Relaxed structures: amorphous SiO2/HfO2 with an oxide layer of 50% Ga and 50% Te

Each slab has the added oxide between SiO2 below and HfO2 above. Learned potentials melted, quenched and relaxed it. DFT then relaxed only its middle, for up to 12 steps.

A slab (Ga4Hf24O110Si24Te4), relaxed in r2SCAN:
166
Lattice="10.5 0 0 0 10.5 0 0 0 30" pbc="T T F"
O 6.724 8.22 5.438
O 9.567 7.525 5.459
O 1.742 6.793 5.915
O 4.538 7.1 5.959
Si 8.147 7.855 6.227
Si 0.199 6.823 6.438
Si 5.357 8.448 6.376
O 7.968 3.675 6.608
O 10.166 5.298 6.687
Si 3.17 6.574 6.687
O 4.016 9.436 6.718
O 6.979 1.038 6.9
O 5.403 3.307 6.888
O 3.407 5.007 6.939
O 8.493 9.266 7.009
O 7.877 6.436 7.072
Si 6.842 2.643 7.236
Si 8.683 5.002 7.293
O 6.141 8.973 7.733
Si 7.304 10.127 7.721
O 0.11 7.643 7.839
Si 4.506 4.257 7.855
O 3.148 7.397 8.092
Si 3.329 9.028 8.167
O 1.824 9.548 8.416
O 6.963 2.756 8.846
O 5.345 5.358 8.768
O 3.683 3.305 8.866
O 8.854 4.557 8.867
Si 0.592 8.653 9.003
O 7.638 0.006 9.248
O 9.391 1.949 9.493
O 4.172 9.455 9.483
O 10.077 9.801 9.487
Si 8.354 3.216 9.608
Si 9.036 0.406 9.929
Si 3.116 3.626 10.343
Si 5.228 5.641 10.436
O 0.804 7.897 10.445
O 1.913 4.718 10.489
O 4.509 7.091 10.541
Si 4.95 8.641 10.64
O 6.579 8.686 10.622
O 4.396 4.367 11.044
O 2.641 2.285 11.119
O 8.225 3.491 11.17
O 8.571 10.481 11.441
O 6.477 5.698 11.474
O 8.858 7.886 11.632
Si 7.756 9.073 11.678
Si 10.454 7.568 11.813
Si 1.566 5.213 12.029
O 0.13 5.972 12.037
O 4.539 9.357 12.044
O 0.437 1.465 12.524
Te 6.953 2.789 12.493
Si 1.862 2.279 12.569
O 2.682 6.208 12.604
O 1.524 3.84 12.91
O 6.974 9.179 13.103
O 0.403 8.359 13.166
O 8.279 1.747 13.261
Si 5.363 9.138 13.429
Te 6.802 6.096 13.501
O 7.548 4.274 13.561
Si 9.794 1.362 13.689
O 2.82 1.623 13.666
O 5.061 7.623 13.952
O 5.208 5.136 14.087
Ga 3.693 6.294 14.067
O 5.889 2.447 14.205
O 9.668 10.37 14.283
Ga 4.407 1.41 14.496
O 4.957 10.199 14.537
Si 10.271 8.891 14.583
O 10.232 2.465 14.795
O 9.231 7.839 15.238
O 7.221 5.826 15.578
O 2.798 6.226 15.588
Hf 6.294 3.935 15.709
O 0.919 9.135 15.693
Si 9.588 3.337 16.009
O 9.93 4.937 15.958
O 4.144 2.303 16.102
O 8.003 3.082 16.076
Te 2.273 2.14 16.528
O 2.849 0.081 16.588
Hf 8.907 6.48 16.689
O 6.66 9.018 17.008
Si 1.789 9.434 17.002
Te 4.778 8.995 17.064
O 2.47 3.968 17.194
O 10.312 2.801 17.36
Hf 2.138 6.096 17.383
O 5.914 4.228 17.544
O 2.628 8.148 17.511
O 0.207 7.155 17.646
O 0.955 9.959 18.336
O 2.326 1.827 18.439
O 8.573 5.104 18.496
O 3.764 5.603 18.547
O 8.281 7.583 18.542
O 5.015 10.308 18.544
O 5.063 7.798 18.597
O 8.517 10.082 18.863
Hf 10.02 8.641 19.01
Ga 6.572 3.683 19.117
Hf 9.935 3.714 19.119
O 1.206 4.937 19.149
Hf 6.758 8.961 19.113
Hf 3.215 3.66 19.205
O 8.025 2.598 19.412
O 5.039 2.673 19.479
Hf 1.487 0.762 20.176
O 10.36 2.02 20.178
Hf 4.422 6.558 20.23
Hf 4.61 0.88 20.301
Hf 8.593 0.925 20.323
Hf 8.216 6.202 20.263
O 10.123 7.283 20.436
O 2.679 7.356 20.38
Ga 1.205 6.247 20.541
O 6.614 7.527 20.545
O 6.608 4.867 20.567
O 6.587 10.471 20.646
O 2.914 2.132 20.685
O 10.218 10.022 20.717
O 3.083 10.093 20.703
O 3.297 4.819 20.835
O 9.784 4.782 20.837
O 1.308 0.75 22.4
O 4.82 0.752 22.397
O 8.313 0.757 22.397
O 1.317 6 22.392
O 4.812 6.002 22.395
O 8.312 6.005 22.392
O 1.314 3.471 22.588
O 4.813 3.473 22.585
O 8.313 3.478 22.592
O 1.311 8.723 22.589
O 4.813 8.724 22.594
O 8.312 8.728 22.588
Hf 3.063 4.589 22.875
Hf 6.562 4.591 22.875
Hf 10.065 4.589 22.875
Hf 3.062 9.837 22.88
Hf 6.563 9.843 22.882
Hf 10.062 9.843 22.881
Hf 1.312 2.004 23.983
Hf 4.814 2.005 23.979
Hf 8.313 2.005 23.984
Hf 1.312 7.25 23.978
Hf 4.812 7.252 23.981
Hf 8.312 7.255 23.977
O 3.065 0.708 24.349
O 6.562 5.959 24.349
O 10.065 5.959 24.346
O 6.567 0.71 24.357
O 10.06 0.709 24.358
O 3.064 3.15 24.405
O 6.561 3.153 24.404
O 10.064 3.152 24.407
O 3.063 5.956 24.35
O 3.059 8.399 24.408
O 6.563 8.401 24.407
O 10.061 8.4 24.405

A slab (Ga4Hf24O110Si24Te4), relaxed in r2SCAN:
166
Lattice="10.5 0 0 0 10.5 0 0 0 30" pbc="T T F"
O 8.241 4.316 5.455
O 5.349 4.508 5.587
O 0.232 5.026 5.574
O 10.277 2.437 5.976
O 2.716 5.594 5.988
O 0.695 7.567 6.044
Si 9.689 3.949 6.16
O 0.072 10.287 6.223
Si 6.854 4.629 6.269
O 8.18 1.117 6.417
Si 1.188 6.043 6.392
O 2.595 9.152 6.403
Si 3.985 4.705 6.513
O 5.634 1.477 6.636
Si 0.996 9.025 6.711
Si 9.772 1.103 6.775
O 3.477 3.138 6.751
O 6.851 6.189 6.779
O 5.046 8.304 7.216
Si 7.044 1.832 7.331
Si 4.295 1.884 7.449
O 6.988 3.467 7.421
Si 3.743 9.258 7.552
Si 5.669 6.847 7.719
O 3.729 0.395 7.766
O 9.613 4.097 7.787
O 4.532 5.652 7.763
O 0.929 5.877 8.003
O 0.747 9.041 8.322
O 9.845 1.242 8.426
O 7.288 1.22 8.827
O 4.702 2.615 8.833
Si 10.188 5.199 8.826
O 3.22 8.6 8.945
O 8.946 6.193 9.11
O 6.398 7.083 9.144
Si 8.721 1.418 9.573
Si 1.779 9.066 9.589
Si 7.561 6.281 9.927
O 1.511 0.09 10.13
O 0.217 4.459 10.127
O 6.987 4.795 10.145
O 8.643 2.799 10.409
Si 4.71 2.503 10.465
O 9.26 0.305 10.713
O 1.56 8.099 10.846
O 6.221 2.418 11.003
O 4.1 1.137 11.119
Si 7.347 3.536 11.079
O 4.111 3.869 11.053
Si 0.429 0.559 11.243
O 7.75 7.017 11.339
O 0.577 2.137 11.42
O 6.351 10.12 11.459
Si 0.477 3.765 11.574
O 3.958 9.164 11.95
Si 4.891 0.03 12.023
O 1.84 4.417 12.031
O 10.121 7.423 12.228
Te 4.975 7.538 12.302
Si 0.927 8.358 12.338
Ga 7.975 10.351 12.254
Si 3.385 4.517 12.359
O 0.49 9.961 12.419
O 3.705 6.128 12.451
O 7.382 4.061 12.598
O 9.874 4.281 12.604
Si 8.599 7.388 12.684
O 8.421 1.313 13.146
O 8.128 8.821 13.21
Si 8.617 4.606 13.539
O 5.064 0.515 13.598
O 1.754 7.928 13.61
O 3.752 3.76 13.73
O 8.391 6.196 13.762
O 5.19 7.907 14.066
O 1.255 2.296 14.227
Ga 8.006 2.128 14.643
O 1.437 5.035 14.804
O 8.522 3.796 14.921
Te 2.322 3.418 15.135
Te 5.941 10.222 15.137
Hf 1.832 6.991 15.378
O 6.789 1.335 15.68
O 3.614 6.059 15.796
Te 5.394 6.105 16.292
O 4.594 0.011 16.353
O 2.392 8.533 16.431
O 0.176 6.804 16.49
O 5.228 7.766 17.335
Ga 3.785 9.096 17.299
O 5.309 4.603 17.357
O 0.122 4.423 17.813
Si 0.13 6 17.876
O 1.409 6.535 18.821
O 9.431 6.576 18.885
O 4.119 9.614 19.02
O 1.49 2.315 19.143
O 6.695 2.569 19.143
O 6.735 6.103 19.128
O 9.447 2.34 19.245
O 4.236 2.55 19.217
O 6.611 9.618 19.201
O 1.484 9.663 19.187
O 4.203 6.124 19.323
O 9.449 9.65 19.255
Hf 5.487 4.331 19.446
Hf 5.568 0.904 19.54
Ga 0.245 3.743 19.502
Hf 5.583 7.771 19.54
Hf 0.275 8.082 19.646
Hf 0.278 0.783 19.694
O 1.708 4.365 20.596
Hf 8.172 6.071 20.605
Hf 2.863 2.582 20.661
Hf 8.08 2.616 20.683
Hf 2.783 6.066 20.675
Hf 2.881 9.605 20.735
Hf 8.049 9.611 20.719
O 6.98 4.377 20.9
O 6.957 0.871 20.998
O 9.519 4.372 20.956
O 7.037 7.805 20.954
O 1.747 7.855 21.015
O 1.733 0.806 21.127
O 4.279 0.77 21.113
O 4.202 4.32 21.142
O 4.298 7.969 21.134
O 9.473 0.797 21.241
O 9.515 7.827 21.186
O 3.106 2.596 22.82
O 8.355 2.589 22.82
O 3.105 6.091 22.819
O 8.354 6.093 22.819
O 3.104 9.589 22.818
O 8.354 9.592 22.821
O 0.385 2.59 23.016
O 5.633 2.591 23.017
O 0.383 6.087 23.016
O 5.633 6.092 23.015
O 0.381 9.589 23.016
O 5.634 9.592 23.016
Hf 4.522 0.84 23.3
Hf 9.77 0.841 23.302
Hf 4.52 4.342 23.303
Hf 9.77 4.338 23.303
Hf 4.52 7.842 23.302
Hf 9.769 7.838 23.302
Hf 1.858 2.59 24.406
Hf 7.107 2.59 24.407
Hf 1.857 6.088 24.406
Hf 7.106 6.091 24.405
Hf 1.856 9.589 24.403
Hf 7.108 9.591 24.407
O 0.712 0.841 24.829
O 3.154 0.842 24.771
O 5.962 0.84 24.831
O 8.404 0.844 24.778
O 0.711 4.339 24.832
O 3.153 4.344 24.778
O 5.96 4.342 24.83
O 8.401 4.341 24.774
O 0.713 7.839 24.826
O 3.154 7.84 24.776
O 5.963 7.843 24.829
O 8.405 7.841 24.778

A slab (Ga4Hf24O110Si24Te4), relaxed in r2SCAN:
166
Lattice="10.5 0 0 0 10.5 0 0 0 29" pbc="T T F"
O 6.974 1.133 5.077
O 1.548 0.157 5.301
O 4.211 0.313 5.258
O 9.504 0.503 5.267
O 8.792 3.213 5.267
Si 8.408 1.641 5.666
O 10.424 8.464 5.795
Si 5.689 0.572 5.928
O 9.564 5.928 5.915
Si 2.854 0.858 5.973
O 3.076 2.492 6.048
Si 0.152 10.073 5.96
Si 8.686 4.574 6.212
O 7.142 5.053 6.194
O 6.045 9.573 6.422
Si 9.586 7.378 6.692
O 4.683 4.481 6.81
O 8.088 7.968 6.791
O 5.433 1.809 6.964
Si 4.251 2.934 7.11
O 8.391 1.663 7.3
Si 5.97 5.375 7.257
O 5.741 6.997 7.336
Si 6.633 8.383 7.335
O 2.651 0.529 7.583
O 0.504 2.255 7.638
O 0.215 10.229 7.596
O 9.149 4.119 7.706
Si 9.465 2.589 8.102
Si 1.196 0.878 8.217
O 10.138 7.206 8.225
O 3.826 2.789 8.649
O 6.43 4.784 8.693
O 6.766 9.087 8.777
Si 0.63 7.321 9.525
O 1.942 8.34 9.603
O 9.276 2.304 9.674
O 0.827 0.721 9.802
O 1.26 5.861 9.873
Si 3.394 3.327 10.077
Si 7.18 9.855 10.147
O 1.799 3.423 10.221
Si 5.879 4.775 10.211
O 8.741 10.29 10.23
O 4.245 4.689 10.318
O 6.316 0.744 10.358
Si 9.836 1.002 10.488
O 6.332 6.191 10.806
O 10.201 7.758 10.79
O 4.308 7.931 10.858
O 4.079 2.167 11.047
O 6.406 3.4 10.953
Si 1.106 4.706 11.004
Si 2.829 8.583 10.993
Si 5.752 1.947 11.28
O 6.784 8.771 11.314
O 10 4.728 11.401
Si 5.731 7.525 11.516
O 2.932 10.108 11.504
O 9.979 1.329 12.048
O 1.985 7.762 12.145
Si 0.37 7.912 12.271
O 1.944 4.733 12.378
Ga 3.568 0.939 12.592
O 5.548 1.468 12.806
Si 9.544 5.261 12.877
O 10.491 9.316 12.925
O 2.015 1.846 13.102
O 5.629 7.125 13.075
Ga 0.627 0.542 13.212
O 10.257 6.718 13.191
O 8.005 5.435 13.297
Ga 1.704 3.543 13.819
O 10.31 4.16 13.866
Te 8.148 8.653 14.129
O 6.625 9.643 14.179
O 3.983 0.217 14.257
Hf 6.436 6.026 14.537
Ga 5.778 0.691 14.704
O 3.045 4.392 14.848
O 0.954 0.162 14.989
O 7.108 1.759 15.383
O 6.546 4.323 15.428
Te 2.771 6.142 15.388
O 7.615 7.319 15.463
O 9.046 9.602 15.458
O 0.83 2.83 15.703
O 4.669 6.534 15.757
O 4.667 2.423 15.902
Te 9.938 4.089 15.901
Te 3.352 9.782 15.942
Si 0.069 9.788 16.026
Si 6.21 2.91 16.052
O 0.673 5.578 16.065
O 0.912 8.44 16.354
O 5.035 10.464 16.519
O 2.629 0.564 17.279
O 10.287 0.209 17.355
O 2.721 6.071 17.36
O 6.217 2.913 17.723
O 3.325 8.6 17.65
O 9.91 3.147 17.75
O 6.272 5.716 17.847
O 9.406 5.723 17.761
Hf 0.599 6.942 17.811
Hf 4.354 1.854 17.87
O 2.684 3.025 17.901
O 6.245 8.287 17.903
Hf 0.97 1.848 17.972
O 9.486 8.223 17.973
Hf 4.616 6.974 18.059
Hf 7.843 6.976 18.285
O 7.952 0.189 19.129
O 4.538 0.286 19.214
Hf 6.281 4.256 19.337
O 0.953 5.51 19.294
Hf 2.739 9.597 19.328
Hf 9.684 9.748 19.261
Hf 9.579 4.34 19.386
Hf 2.643 4.41 19.376
O 4.332 5.503 19.422
Hf 6.285 9.659 19.365
O 1.062 0.358 19.454
O 1.117 8.236 19.538
O 4.523 2.974 19.72
O 0.925 2.986 19.785
O 7.971 3.094 19.823
O 7.914 5.586 19.753
O 4.442 8.206 19.824
O 7.904 8.263 19.878
O 2.715 4.142 21.437
O 6.226 4.139 21.44
O 9.723 4.141 21.44
O 2.719 9.389 21.432
O 6.227 9.389 21.434
O 9.721 9.39 21.433
O 2.717 1.613 21.632
O 6.223 1.612 21.63
O 9.719 1.613 21.635
O 2.721 6.861 21.633
O 6.219 6.86 21.629
O 9.718 6.861 21.633
Hf 0.968 2.728 21.924
Hf 4.47 2.726 21.916
Hf 7.971 2.73 21.922
Hf 0.969 7.976 21.915
Hf 4.471 7.976 21.917
Hf 7.97 7.978 21.915
Hf 2.718 0.137 23.019
Hf 6.222 0.141 23.019
Hf 9.719 0.138 23.02
Hf 2.718 5.39 23.024
Hf 6.219 5.392 23.023
Hf 9.719 5.391 23.026
O 0.968 1.284 23.45
O 4.47 1.285 23.442
O 7.969 1.287 23.449
O 0.971 4.094 23.4
O 4.466 4.095 23.388
O 7.974 4.095 23.399
O 0.968 6.537 23.447
O 4.471 6.538 23.45
O 7.966 6.539 23.447
O 0.972 9.341 23.389
O 4.471 9.344 23.388
O 7.973 9.344 23.39

A slab (Ga4Hf24O110Si24Te4), relaxed in r2SCAN:
166
Lattice="10.5 0 0 0 10.5 0 0 0 29" pbc="T T F"
O 3.003 5.303 5.087
O 2.218 7.992 5.12
O 0.328 6.162 5.32
O 0.389 10.054 5.357
O 3.007 0.001 5.649
O 3.948 2.685 5.64
Si 1.937 6.441 5.625
O 8.006 0.011 5.778
O 9.13 8.247 5.846
Si 4.059 4.326 5.933
O 5.602 4.932 5.867
Si 1.809 9.397 5.882
O 8.254 5.712 6.084
Si 9.46 9.825 6.141
Si 9.542 6.713 6.198
Si 3.913 1.186 6.359
O 5.473 0.71 6.515
Si 6.841 5.403 6.864
Si 6.946 0.243 7.021
O 2.064 6.485 7.25
O 3.537 4.511 7.413
O 1.465 8.93 7.445
O 9.767 10.467 7.631
O 6.519 6.773 7.687
O 10.076 6.903 7.724
O 3.166 1.264 7.805
O 7.048 4.171 7.919
O 6.835 9.361 7.891
O 7.665 1.368 7.972
Si 1.074 7.456 8.085
Si 9.141 1.09 8.647
Si 6.793 7.977 8.746
O 1.318 4.173 8.756
O 5.497 2.376 8.944
O 10.055 2.446 8.883
Si 2.903 4.353 8.879
Si 4.042 1.674 9.143
Si 6.48 3.607 9.355
O 8.11 7.631 9.594
O 3.288 2.992 9.717
O 3.236 5.722 9.66
O 0.949 7.305 9.672
Si 0.331 3.497 9.847
O 5.589 8.317 9.803
O 4.2 0.245 9.902
O 9.094 0.268 10.024
O 5.82 4.916 10.114
O 10.163 4.89 10.449
O 7.485 3.042 10.544
O 3.172 8.29 10.538
Si 4.489 9.26 10.577
Si 0.309 6.34 10.832
Si 3.03 6.719 10.91
O 0.904 2.71 11.143
Si 8.166 7.641 11.216
Si 5.793 5.655 11.565
O 9.629 7.082 11.642
Si 9.022 10.371 11.585
O 1.677 6.267 11.729
O 7.025 6.66 11.773
O 7.943 9.131 11.753
O 4.312 6.366 11.882
Si 7.214 2.357 12.024
O 4.862 9.6 12.098
O 5.7 1.866 12.155
O 8.262 1.14 12.254
O 3.044 3.768 12.309
O 10.344 9.926 12.326
Si 1.909 2.632 12.445
O 2.634 1.175 12.554
Ga 4.368 0.743 12.708
O 5.781 4.678 12.824
O 7.646 3.239 13.336
Ga 4.09 4.71 13.374
O 1.098 2.912 13.827
Te 9.499 5.367 14.176
O 1.444 8.001 14.266
Te 0.768 9.729 14.353
Te 6.756 0.14 14.513
O 4.897 0.582 14.575
O 8.741 6.954 14.739
Si 7.327 3.277 14.942
O 3.428 5.082 14.99
O 0.641 5.474 15.103
O 4.088 7.918 15.219
O 7.429 1.671 15.432
O 8.595 4.224 15.435
O 5.955 3.851 15.533
Hf 1.647 3.663 15.6
Hf 2.503 6.907 15.746
O 2.11 10.327 15.69
O 6.924 9.338 15.862
O 10.217 9.18 15.999
O 3.39 2.663 16.079
Ga 3.533 0.849 16.378
Hf 8.532 7.839 16.612
O 0.366 2.771 16.673
Hf 5.195 8.323 16.781
Hf 4.544 4.331 16.934
O 2.253 5.079 17.142
O 6.783 7.108 17.168
O 4.782 10.316 17.2
O 2.139 8.025 17.305
O 4.423 6.364 17.359
O 9.629 6.519 17.493
Hf 1.091 9.665 17.596
O 9.799 0.491 17.867
O 2.277 0.791 17.944
O 6.003 1.922 18.224
O 6.083 4.629 18.321
Hf 10.247 2.4 18.456
O 8.496 3.242 18.493
O 8.411 8.611 18.582
O 3.664 3.496 18.76
O 5.472 8.63 18.9
Ga 5.645 0.106 18.997
Hf 2.374 5.157 19.155
Hf 5.852 6.686 19.232
O 1.211 3.453 19.35
O 0.284 8.751 19.251
Te 6.806 3.169 19.35
Hf 9.555 6.987 19.394
Hf 2.638 1.912 19.556
Hf 9.264 10.134 19.556
O 7.427 0.404 19.897
O 0.696 5.976 19.923
O 7.704 6.171 19.925
O 4.193 0.724 19.991
O 0.565 0.942 19.961
O 4.099 5.945 19.965
O 2.385 2.081 21.63
O 5.882 2.081 21.627
O 9.384 2.083 21.627
O 2.386 7.328 21.614
O 5.889 7.332 21.613
O 9.392 7.329 21.611
O 2.389 4.799 21.813
O 5.887 4.802 21.806
O 9.388 4.801 21.811
O 2.387 10.053 21.818
O 5.886 10.055 21.822
O 9.389 10.055 21.815
Hf 0.637 0.67 22.109
Hf 4.136 0.67 22.114
Hf 7.638 0.67 22.111
Hf 0.639 5.916 22.094
Hf 4.138 5.918 22.092
Hf 7.638 5.919 22.092
Hf 2.388 3.334 23.212
Hf 5.887 3.337 23.207
Hf 9.386 3.335 23.209
Hf 2.387 8.577 23.202
Hf 5.888 8.579 23.203
Hf 9.389 8.578 23.199
O 0.633 2.036 23.584
O 4.139 2.039 23.587
O 7.635 2.041 23.583
O 0.638 4.479 23.627
O 4.139 4.483 23.628
O 7.634 4.485 23.626
O 0.637 7.28 23.57
O 4.141 7.285 23.565
O 7.64 7.286 23.565
O 0.637 9.722 23.631
O 4.134 9.726 23.637
O 7.64 9.727 23.632

A slab (Ga4Hf24O110Si24Te4), relaxed in r2SCAN:
166
Lattice="10.5 0 0 0 10.5 0 0 0 29" pbc="T T F"
O 2.867 2.865 5.25
O 5.545 3.432 5.216
O 0.218 3.483 5.211
O 0.972 0.906 5.348
O 7.656 1.917 5.285
O 0.403 8.743 5.405
O 8.999 10.304 5.404
O 10.279 6.094 5.522
O 8.203 4.44 5.621
Si 1.363 2.436 5.738
Si 7.058 3.302 5.833
O 2.228 7.192 5.934
Si 0.024 10.211 5.926
Si 9.795 4.607 5.972
Si 7.805 0.562 6.15
Si 4.264 2.882 6.096
Si 0.621 7.326 6.145
O 6.435 10.212 6.145
O 4.045 9.175 6.395
O 4.459 1.349 6.624
Si 3.308 7.849 6.943
Si 5.028 10.358 6.928
O 4.31 6.599 7.233
O 1.403 2.57 7.36
O 6.815 3.069 7.404
O 4.238 3.925 7.353
O 10.083 4.404 7.583
O 0.079 10.281 7.564
O 8.265 0.832 7.695
O 0.199 7.421 7.729
O 2.075 5.135 7.765
Si 3.682 5.298 7.987
Si 1.043 3.939 8.16
O 2.537 8.238 8.332
O 5.268 10.115 8.507
Si 9.358 0.05 8.616
Si 6.612 3.13 8.956
Si 1.064 8.072 8.985
O 8.795 9.077 9.027
O 5.389 2.152 9.304
O 6.23 4.654 9.326
O 3.781 5.691 9.578
O 7.515 6.788 9.649
O 1.229 3.545 9.74
O 9.809 0.94 9.84
O 7.841 2.722 9.928
O 0.847 9.387 9.981
Si 5.303 9.587 10.044
O 0.831 6.916 10.111
Si 8.032 8.227 10.159
O 4.41 8.264 10.197
Si 6.796 5.601 10.498
O 6.8 9.188 10.608
Si 4.912 1.909 10.824
Si 4.184 6.752 10.754
Si 0.315 0.173 10.87
O 4.769 0.296 11.002
O 3.543 2.728 10.97
Si 1.937 2.763 10.986
O 1.516 1.212 11.12
O 9.063 7.752 11.336
O 5.611 6.26 11.364
Si 7.591 3.047 11.519
Si 0.044 7.068 11.509
O 7.652 4.7 11.556
O 6.045 2.534 11.815
O 3.134 6.795 11.944
O 0 5.557 12.125
O 9.969 10.327 12.177
O 1.595 3.503 12.385
O 8.624 2.381 12.509
O 0.661 7.906 12.739
Si 0.873 4.691 13.166
Ga 8.975 0.799 13.336
Ga 2.313 7.42 13.39
O 1.924 5.584 14.107
O 10.286 4.077 14.209
O 7.224 0.782 14.311
Te 9.045 7.265 14.282
O 8.523 9.098 14.253
O 10.143 1.167 14.736
O 2.467 8.641 14.697
O 4.589 6.072 15.157
Te 6.733 9.631 15.188
O 7.574 6.822 15.448
O 6.185 3.61 15.513
Te 0.068 2.755 15.582
O 10.334 7.348 15.602
Ga 3.017 5.328 15.72
O 5.301 0.362 16.023
Hf 6.181 5.463 16.069
Hf 6.763 1.926 16.221
O 8.821 3.168 16.158
Hf 1.451 8.438 16.328
O 3.107 3.779 16.639
O 7.742 10.306 16.618
O 2.384 6.678 16.866
O 0.124 9.652 17.212
O 2.922 9.114 17.653
O 5.301 2.045 17.833
O 7.506 5.06 17.786
O 5.039 5.714 17.814
Hf 4.286 0.069 17.884
O 10.382 2.001 17.913
O 7.808 1.895 18.002
O 10.338 5.099 17.987
O 5.457 8.782 17.991
Hf 9.238 0.138 18.219
Ga 3.648 3.157 18.274
Hf 8.962 3.626 18.339
Hf 3.816 7.322 18.315
Te 9.009 6.988 18.38
O 2.797 1.364 18.483
O 8.493 8.8 18.73
O 2.226 3.681 19.398
Hf 1.085 1.891 19.537
Hf 6.192 5.255 19.496
O 2.469 6.701 19.543
Hf 6.441 1.885 19.604
Hf 1.111 5.325 19.58
O 7.519 6.859 19.628
Hf 6.602 8.873 19.645
O 4.991 0.113 19.831
O 7.525 0.187 19.758
O 4.896 3.592 19.848
O 7.508 3.631 19.848
O 10.309 0.332 19.927
O 10.143 6.897 19.893
O 10.228 3.517 20.025
O 5.068 7.122 20.012
O 0.87 1.848 21.648
O 6.119 1.847 21.646
O 0.872 5.349 21.649
O 6.122 5.349 21.648
O 0.871 8.847 21.647
O 6.121 8.847 21.648
O 3.592 1.846 21.842
O 8.843 1.845 21.841
O 3.592 5.344 21.843
O 8.843 5.345 21.843
O 3.593 8.843 21.843
O 8.842 8.845 21.843
Hf 4.706 0.095 22.131
Hf 9.956 0.095 22.13
Hf 4.706 3.594 22.131
Hf 9.958 3.594 22.131
Hf 4.707 7.095 22.133
Hf 9.957 7.096 22.132
Hf 2.121 1.843 23.231
Hf 7.37 1.843 23.232
Hf 2.121 5.343 23.234
Hf 7.371 5.343 23.233
Hf 2.121 8.842 23.233
Hf 7.371 8.843 23.232
O 0.825 0.097 23.605
O 6.074 0.098 23.604
O 0.824 3.597 23.605
O 6.075 3.597 23.603
O 0.824 7.099 23.608
O 6.074 7.097 23.607
O 3.266 0.093 23.654
O 8.516 0.093 23.654
O 3.267 3.593 23.657
O 8.517 3.593 23.656
O 3.265 7.091 23.656
O 8.515 7.093 23.655
